Relaxed surfaces of HfN (Fm-3m)

Miller indices refer to the conventional cell with roughly a = 4.5 Å. A slab's termination, or an adsorbate's site, needn't be the most stable one. Unless it was free, the lattice is the bulk crystal's, which may come from another functional.

A (100) slab with Cl added as an adsorbate (ClHf16N16), relaxed in RPBE with the first 16 atoms held:
33
Lattice="6.4688 0 0 0 6.4688 0 0 0 21.8612" pbc="T T F"
N 1.617 1.617 6.189
N 4.852 1.617 6.189
N 1.617 4.852 6.189
N 4.852 4.852 6.189
Hf 0 0 6.358
Hf 3.234 0 6.358
Hf 0 3.234 6.358
Hf 3.234 3.234 6.358
N 0 0 8.508
N 3.234 0 8.508
N 0 3.234 8.508
N 3.234 3.234 8.508
Hf 1.617 1.617 8.56
Hf 4.852 1.617 8.56
Hf 1.617 4.852 8.56
Hf 4.852 4.852 8.56
Hf 3.252 3.252 10.772
Hf 6.451 3.252 10.772
Hf 3.252 6.451 10.772
Hf 6.451 6.451 10.772
N 1.617 1.617 10.881
N 4.852 1.617 10.859
N 1.617 4.852 10.859
N 4.852 4.852 10.913
Hf 1.617 1.617 12.982
Hf 4.852 1.617 12.992
Hf 1.617 4.852 12.992
N 0.01 0.01 13.095
N 3.224 0.01 13.095
N 0.01 3.224 13.095
N 3.224 3.224 13.095
Hf 4.852 4.852 13.242
Cl 4.852 4.852 15.7

A (100) slab with Cl added as an adsorbate (ClHf16N16), relaxed in RPBE with the first 16 atoms held:
33
Lattice="6.4688 0 0 0 6.4688 0 0 0 21.8612" pbc="T T F"
N 1.617 1.617 6.189
N 4.852 1.617 6.189
N 1.617 4.852 6.189
N 4.852 4.852 6.189
Hf 0 0 6.358
Hf 3.234 0 6.358
Hf 0 3.234 6.358
Hf 3.234 3.234 6.358
N 0 0 8.508
N 3.234 0 8.508
N 0 3.234 8.508
N 3.234 3.234 8.508
Hf 1.617 1.617 8.56
Hf 4.852 1.617 8.56
Hf 1.617 4.852 8.56
Hf 4.852 4.852 8.56
Hf 0.015 0 10.759
Hf 3.219 0 10.759
Hf 0.025 3.234 10.796
Hf 3.209 3.234 10.796
N 1.617 1.612 10.921
N 4.852 1.619 10.858
N 4.852 4.849 10.858
N 1.617 4.856 10.921
N 3.299 0 12.993
N 6.404 0 12.993
Hf 4.852 1.625 12.978
Hf 4.852 4.844 12.978
Hf 1.617 1.585 13.136
Hf 1.617 4.884 13.136
N 0.007 3.234 13.176
N 3.228 3.234 13.176
Cl 1.617 0 15.446
